Relaxed point defects in BAs (P63mc)

Each is one defect in a periodic cell, named by the atoms that it adds and removes. Nearby atoms may have rearranged, and its site needn't be the most stable one. Unless it was free, the lattice is the bulk crystal's, which may come from another functional.

One interstitial H atom (As54B54H, charge +1), loosely relaxed in r2SCAN:
109
Lattice="10.1304 0 0 5.0652 8.7732 0 0 0 16.6159" pbc="T T T"
B 6.756 0.008 0
B 5.065 2.923 0
B 3.384 5.845 0
B 10.133 5.851 -0.001
H 0.436 0.047 0.9
As 3.372 0.004 2.094
As 6.745 0.01 2.092
As 1.693 2.923 2.093
As 5.065 2.924 2.092
As 8.436 2.929 2.092
As 3.382 5.838 2.092
As 6.75 5.848 2.094
As 10.132 5.851 2.09
As 10.127 0.004 2.441
B 3.38 1.952 2.794
B 6.756 1.956 2.795
B 10.129 2 2.837
B 5.07 4.874 2.795
B 8.449 4.882 2.792
B 11.819 4.877 2.792
B 10.13 7.799 2.791
B 13.472 7.779 2.807
B 6.793 7.775 2.857
As 3.384 1.954 4.863
As 6.757 1.956 4.863
As 10.137 1.974 4.91
As 5.071 4.876 4.864
As 8.447 4.879 4.864
As 11.827 4.88 4.861
As 6.781 7.792 4.92
As 10.138 7.805 4.861
As 13.512 7.802 4.898
B 1.703 0.985 5.567
B 5.074 0.982 5.551
B 8.446 0.989 5.563
B 3.385 3.906 5.55
B 6.763 3.906 5.552
B 10.139 3.925 5.565
B 5.079 6.822 5.565
B 8.47 6.82 5.57
B 11.821 6.827 5.555
As 1.7 0.984 7.632
As 5.075 0.983 7.62
As 8.448 0.984 7.63
As 3.386 3.907 7.619
As 6.761 3.905 7.62
As 10.14 3.911 7.629
As 5.074 6.828 7.631
As 8.456 6.828 7.631
As 11.83 6.832 7.624
B 0.011 0.01 8.309
B 3.392 0.009 8.31
B 6.763 0.01 8.311
B 1.701 2.938 8.31
B 5.076 2.934 8.309
B 8.453 2.938 8.31
B 3.388 5.856 8.311
B 6.768 5.855 8.31
B 10.146 5.86 8.309
As 0.01 0.009 10.399
As 3.391 0.009 10.397
As 6.763 0.009 10.4
As 1.7 2.936 10.398
As 5.076 2.933 10.4
As 8.452 2.936 10.399
As 3.387 5.856 10.399
As 6.767 5.856 10.398
As 10.147 5.859 10.394
B 1.699 0.984 11.083
B 5.074 0.983 11.094
B 8.45 0.983 11.087
B 3.386 3.906 11.094
B 6.762 3.906 11.093
B 10.14 3.912 11.082
B 5.074 6.829 11.085
B 8.458 6.827 11.078
B 11.829 6.831 11.09
As 1.7 0.984 13.144
As 10.14 3.916 13.143
As 5.075 6.825 13.147
As 8.465 6.823 13.137
As 5.074 0.982 13.161
As 8.448 0.984 13.152
As 3.386 3.905 13.161
As 6.762 3.905 13.159
As 11.828 6.83 13.154
B 3.383 1.953 13.847
B 6.76 1.955 13.849
B 10.137 1.97 13.808
B 5.073 4.878 13.848
B 8.448 4.878 13.844
B 11.827 4.88 13.849
B 6.777 7.793 13.791
B 10.139 7.804 13.847
B 13.513 7.802 13.831
As 6.801 7.773 15.841
As 3.381 1.952 15.918
As 6.755 1.954 15.918
As 10.133 1.997 15.866
As 5.069 4.873 15.918
As 8.449 4.879 15.917
As 11.823 4.879 15.921
As 10.138 7.801 15.92
As 13.493 7.787 15.904
B 0.013 0.011 16.315
B 3.376 0.001 16.609
B 1.692 2.924 16.612
B 8.439 2.925 16.611
B 6.751 5.85 16.609

One interstitial H atom (As114B114H, charge -1), loosely relaxed in r2SCAN:
229
Lattice="11.8188 8.7732 0 -1.6884 14.6219 0 3.3768 0 16.6159" pbc="T T T"
B 0.008 0.005 0.002
B 1.688 2.914 0.001
B 1.679 14.627 0
H 0.003 15.598 1.122
As 1.686 2.887 2.066
As 0.005 5.846 2.087
As 3.371 5.845 2.086
As 6.756 5.853 2.085
As 1.689 8.769 2.085
As 5.065 8.772 2.085
As 8.446 8.773 2.086
As 11.848 8.79 2.066
As -0.003 11.688 2.084
As 3.373 11.703 2.086
As 6.748 11.698 2.085
As 10.122 11.701 2.083
As 1.655 14.642 2.065
As 5.058 14.618 2.086
As 8.441 14.622 2.086
As 6.755 17.546 2.085
As 10.126 17.546 2.085
As 3.384 17.552 2.084
As 8.441 20.477 2.087
B 1.688 4.862 2.782
B 5.068 4.878 2.777
B -0.002 7.794 2.778
B 3.379 7.792 2.778
B 6.755 7.802 2.779
B 10.138 7.803 2.782
B 1.689 10.715 2.777
B 5.06 10.722 2.778
B 8.436 10.723 2.778
B 11.805 10.728 2.787
B 0 13.631 2.786
B 3.366 13.65 2.781
B 6.752 13.648 2.78
B 10.129 13.648 2.778
B 1.702 16.579 2.785
B 5.07 16.568 2.777
B 8.441 16.569 2.78
B 6.756 19.494 2.779
B 10.126 19.49 2.779
As 3.38 1.953 4.845
As 1.686 4.873 4.845
As 5.064 4.876 4.845
As 3.375 7.797 4.846
As 6.755 7.799 4.847
As 10.129 7.798 4.845
As 1.688 10.722 4.844
As 5.064 10.724 4.846
As 8.441 10.723 4.846
As 11.815 10.725 4.847
As -0.001 13.643 4.847
As 3.375 13.647 4.844
As 6.751 13.647 4.848
As 10.131 13.647 4.845
As 5.065 16.571 4.846
As 8.442 16.571 4.848
As 11.819 16.57 4.846
As 6.752 19.497 4.847
As 10.128 19.496 4.847
B 1.69 0.974 5.536
B 3.377 3.899 5.54
B 1.689 6.819 5.542
B 5.066 6.824 5.539
B 8.444 6.824 5.541
B 0 9.746 5.538
B 3.377 9.746 5.538
B 6.753 9.748 5.539
B 10.13 9.745 5.541
B 1.689 12.671 5.54
B 5.063 12.672 5.541
B 8.443 12.671 5.539
B 11.82 12.671 5.541
B 3.378 15.594 5.54
B 6.754 15.595 5.54
B 10.131 15.595 5.539
B 5.065 18.52 5.539
B 8.441 18.519 5.54
B 10.129 21.444 5.542
As 1.688 0.975 7.605
As 3.379 3.9 7.608
As 6.752 3.899 7.609
As 1.688 6.824 7.609
As 5.065 6.825 7.608
As 8.44 6.823 7.607
As 3.376 9.748 7.607
As 6.755 9.749 7.608
As 10.13 9.747 7.607
As 1.689 12.672 7.607
As 5.067 12.67 7.608
As 8.444 12.673 7.608
As 11.819 12.673 7.607
As 3.377 15.595 7.607
As 6.752 15.595 7.61
As 10.131 15.598 7.608
As 8.441 18.52 7.608
As 11.82 18.521 7.608
As 10.129 21.444 7.608
B 1.69 2.924 8.301
B 5.066 2.921 8.303
B 3.378 5.848 8.303
B 6.754 5.848 8.303
B 1.689 8.772 8.304
B 5.067 8.774 8.301
B 8.443 8.771 8.302
B 11.819 8.771 8.302
B 3.378 11.695 8.303
B 6.756 11.696 8.303
B 10.133 11.695 8.302
B 1.689 14.62 8.301
B 5.065 14.618 8.303
B 8.443 14.621 8.302
B 11.82 14.621 8.303
B 6.753 17.544 8.303
B 10.132 17.545 8.302
B 8.441 20.468 8.301
B 11.82 20.469 8.302
As 5.066 2.922 10.394
As 3.379 5.848 10.393
As 6.755 5.847 10.394
As 1.689 8.773 10.395
As 5.066 8.772 10.393
As 8.443 8.771 10.393
As 11.819 8.769 10.393
As 3.378 11.694 10.394
As 6.757 11.694 10.394
As 10.133 11.694 10.392
As 13.508 11.696 10.393
As 1.688 14.62 10.393
As 5.066 14.618 10.394
As 8.443 14.619 10.394
As 11.819 14.62 10.394
As 6.754 17.543 10.395
As 10.131 17.545 10.394
As 8.441 20.467 10.391
As 11.821 20.469 10.394
B 3.377 3.9 11.092
B 6.753 3.899 11.092
B 1.689 6.824 11.091
B 5.066 6.825 11.089
B 8.442 6.823 11.091
B 3.377 9.747 11.093
B 6.754 9.747 11.092
B 10.131 9.747 11.091
B 13.506 9.748 11.092
B 1.689 12.672 11.092
B 5.067 12.669 11.091
B 8.446 12.67 11.089
B 11.819 12.672 11.091
B 3.376 15.595 11.094
B 6.753 15.595 11.092
B 10.13 15.597 11.091
B 8.441 18.52 11.092
B 11.818 18.522 11.092
B 10.128 21.442 11.089
As 3.378 3.898 13.158
As 6.754 3.898 13.159
As 5.065 6.822 13.154
As 8.443 6.822 13.158
As 11.818 6.822 13.154
As 3.377 9.745 13.16
As 6.755 9.743 13.159
As 10.129 9.746 13.158
As 13.507 9.746 13.159
As 1.688 12.67 13.158
As 5.066 12.667 13.158
As 8.443 12.67 13.154
As 11.82 12.671 13.159
As 3.377 15.594 13.163
As 6.754 15.593 13.159
As 10.13 15.595 13.158
As 13.506 15.596 13.158
As 8.443 18.518 13.16
As 11.818 18.52 13.159
B 5.064 4.88 13.845
B 6.752 7.796 13.85
B 10.13 7.798 13.849
B 1.686 10.722 13.85
B 8.44 10.723 13.849
B 11.817 10.722 13.85
B 6.757 13.642 13.845
B 10.129 13.646 13.849
B 13.507 13.648 13.85
B 11.817 16.572 13.849
B 10.128 19.496 13.85
B 11.813 22.417 13.845
B 3.373 1.951 13.854
B 8.441 4.874 13.85
B 3.376 7.797 13.85
B 5.065 10.719 13.85
B 3.377 13.641 13.854
B 5.068 16.573 13.854
B 8.441 16.569 13.851
As 3.374 1.951 15.924
As 5.065 4.879 15.912
As 8.442 4.876 15.92
As 3.374 7.797 15.92
As 6.755 7.794 15.92
As 10.128 7.799 15.919
As 13.5 7.793 15.913
As 5.066 10.716 15.92
As 8.44 10.719 15.918
As 11.816 10.722 15.92
As 3.377 13.641 15.924
As 6.759 13.64 15.911
As 10.131 13.646 15.919
As 13.507 13.649 15.919
As 5.069 16.573 15.923
As 8.445 16.566 15.92
As 11.817 16.569 15.918
As 10.128 19.492 15.92
As 13.502 19.492 15.919
B 3.377 5.852 16.609
B 6.752 5.851 16.61
B 10.13 5.852 16.609
B 5.064 8.769 16.609
B 8.44 8.771 16.609
B 11.814 8.773 16.609
B 3.374 11.687 16.609
B 6.753 11.695 16.608
B 10.126 11.697 16.609
B 13.5 11.702 16.608
B 8.443 14.618 16.61
B 11.818 14.622 16.61
B 6.76 17.55 16.609
B 10.13 17.543 16.61
B 13.502 17.547 16.61
B 11.813 20.469 16.61

One interstitial H atom (As114B114H, atomic moments summing to 0.6 μB), relaxed in r2SCAN:
229
Lattice="11.8188 8.7732 0 -1.6884 14.6219 0 3.3768 0 16.6159" pbc="T T T"
H 11.829 8.776 0.844
As 1.681 2.918 2.086
As 3.372 5.848 2.088
As 6.752 5.848 2.085
As -0.001 5.851 2.087
As 1.689 8.777 2.088
As 5.068 8.773 2.087
As 8.449 8.771 2.086
As -0.004 11.705 2.085
As 3.376 11.698 2.086
As 6.755 11.697 2.086
As 10.135 11.693 2.085
As 1.68 14.62 2.085
As 5.063 14.621 2.088
As 8.443 14.622 2.088
As 3.372 17.546 2.086
As 6.753 17.547 2.089
As 10.13 17.551 2.086
As 8.442 20.478 2.087
As 11.817 8.773 2.609
B 1.685 4.87 2.786
B 5.063 4.873 2.783
B 0 7.8 2.782
B 3.377 7.798 2.783
B 6.758 7.796 2.783
B 1.687 10.726 2.785
B 5.067 10.721 2.783
B 8.445 10.72 2.783
B 3.373 13.645 2.784
B 6.754 13.645 2.784
B 10.133 13.644 2.784
B 1.685 16.569 2.783
B 5.063 16.57 2.784
B 8.443 16.571 2.784
B 6.754 19.498 2.784
B 10.13 19.499 2.784
B 10.084 7.77 2.859
B 11.818 10.773 2.859
B 0.045 13.62 2.859
As 5.063 4.876 4.85
As 5.067 10.722 4.849
As 11.818 16.574 4.849
As 3.379 1.951 4.852
As 1.686 4.877 4.857
As 3.376 7.799 4.851
As 6.75 7.798 4.854
As 10.096 7.78 4.915
As 1.691 10.724 4.856
As 8.442 10.726 4.853
As 11.818 10.762 4.914
As 0.031 13.629 4.914
As 3.38 13.646 4.855
As 6.755 13.648 4.851
As 10.131 13.653 4.854
As 5.065 16.57 4.851
As 8.441 16.574 4.851
As 6.748 19.495 4.855
As 10.128 19.496 4.854
B 3.377 3.901 5.543
B 1.688 6.826 5.541
B 5.064 6.824 5.541
B 0.001 9.747 5.543
B 3.38 9.745 5.541
B 6.755 9.746 5.542
B 5.07 12.67 5.541
B 8.445 12.675 5.542
B 3.379 15.594 5.542
B 6.755 15.597 5.541
B 10.131 15.6 5.542
B 5.063 18.518 5.542
B 8.44 18.52 5.542
B 1.696 0.979 5.559
B 8.414 6.808 5.581
B 10.124 9.752 5.56
B 1.715 12.658 5.581
B 11.818 12.703 5.582
B 10.13 21.437 5.561
As 1.691 0.98 7.621
As 3.38 3.902 7.611
As 6.753 3.901 7.611
As 1.687 6.827 7.61
As 5.065 6.826 7.61
As 8.428 6.817 7.631
As 3.379 9.749 7.61
As 6.756 9.75 7.61
As 10.127 9.752 7.622
As 1.701 12.667 7.631
As 5.069 12.671 7.61
As 8.445 12.676 7.61
As 11.819 12.69 7.633
As 3.378 15.597 7.609
As 6.754 15.598 7.609
As 10.131 15.6 7.612
As 8.44 18.52 7.61
As 11.82 18.521 7.611
As 10.129 21.441 7.622
B 1.69 2.931 8.307
B 5.068 2.924 8.3
B 6.746 5.845 8.316
B 3.377 5.854 8.298
B 1.692 8.774 8.303
B 5.068 8.774 8.303
B 8.44 8.771 8.31
B 11.819 8.773 8.304
B 3.387 11.693 8.311
B 6.761 11.697 8.299
B 10.132 11.702 8.311
B 1.693 14.622 8.307
B 5.069 14.621 8.298
B 8.444 14.624 8.303
B 11.82 14.632 8.317
B 6.753 17.545 8.303
B 10.131 17.547 8.304
B 8.435 20.465 8.305
B 11.823 20.466 8.307
As 5.067 2.927 10.387
As 6.749 5.846 10.401
As 3.377 5.855 10.386
As 1.69 8.775 10.395
As 5.068 8.772 10.395
As 8.442 8.772 10.397
As 11.817 8.771 10.391
As 3.387 11.692 10.393
As 6.763 11.694 10.386
As 10.132 11.699 10.399
As 13.51 11.703 10.391
As 1.692 14.622 10.392
As 5.071 14.619 10.386
As 8.445 14.622 10.395
As 11.819 14.629 10.402
As 6.754 17.544 10.395
As 10.13 17.546 10.395
As 8.437 20.464 10.389
As 11.82 20.466 10.392
B 3.379 3.912 11.073
B 6.753 3.899 11.092
B 1.689 6.828 11.093
B 5.063 6.826 11.092
B 8.44 6.823 11.091
B 3.379 9.748 11.092
B 6.755 9.748 11.091
B 10.13 9.749 11.091
B 13.505 9.751 11.081
B 1.692 12.669 11.079
B 5.079 12.667 11.074
B 8.444 12.674 11.091
B 11.82 12.677 11.091
B 3.382 15.599 11.079
B 6.754 15.597 11.089
B 10.129 15.6 11.095
B 8.441 18.52 11.092
B 11.819 18.521 11.092
B 10.122 21.44 11.074
As 3.378 3.918 13.127
As 11.804 6.814 13.128
As 13.505 9.75 13.14
As 1.691 12.666 13.138
As 5.084 12.662 13.127
As 3.383 15.598 13.139
As 6.754 3.897 13.158
As 5.064 6.825 13.158
As 8.441 6.821 13.157
As 3.379 9.745 13.158
As 6.756 9.746 13.157
As 10.131 9.747 13.157
As 8.445 12.671 13.157
As 11.82 12.673 13.157
As 6.755 15.596 13.157
As 10.129 15.597 13.16
As 13.508 15.6 13.16
As 8.441 18.518 13.159
As 11.82 18.518 13.157
B 3.377 1.981 13.792
B 5.065 4.876 13.844
B 8.441 4.874 13.849
B 6.753 7.798 13.849
B 10.129 7.798 13.844
B 1.688 10.723 13.844
B 5.067 10.722 13.844
B 8.442 10.723 13.849
B 11.819 10.724 13.845
B 3.404 13.632 13.791
B 6.755 13.647 13.844
B 10.13 13.648 13.85
B 13.507 13.65 13.844
B 5.064 16.571 13.846
B 10.129 19.496 13.844
B 11.794 22.406 13.793
B 3.376 7.8 13.854
B 8.44 16.571 13.851
B 11.817 16.572 13.851
As 3.377 1.978 15.838
As 13.483 7.782 15.84
As 3.403 13.631 15.838
As 5.062 4.871 15.916
As 8.439 4.873 15.918
As 3.377 7.799 15.921
As 6.752 7.797 15.919
As 10.133 7.797 15.916
As 5.064 10.726 15.915
As 8.442 10.72 15.917
As 11.822 10.722 15.915
As 6.751 13.646 15.915
As 10.129 13.645 15.919
As 13.509 13.646 15.916
As 5.064 16.569 15.916
As 8.441 16.57 15.92
As 11.818 16.57 15.92
As 10.13 19.497 15.916
As 13.506 19.495 15.914
B 1.689 14.622 16.257
B 5.057 2.916 16.601
B 3.375 5.85 16.612
B 6.749 5.848 16.611
B 10.128 5.849 16.61
B 5.064 8.777 16.611
B 8.442 8.772 16.61
B 11.828 8.772 16.601
B 3.371 11.707 16.601
B 6.753 11.698 16.61
B 10.131 11.696 16.61
B 13.513 11.691 16.601
B 5.054 14.62 16.601
B 8.438 14.621 16.612
B 11.818 14.62 16.611
B 6.75 17.546 16.611
B 10.129 17.548 16.612
B 13.505 17.548 16.611
B 11.82 20.479 16.602
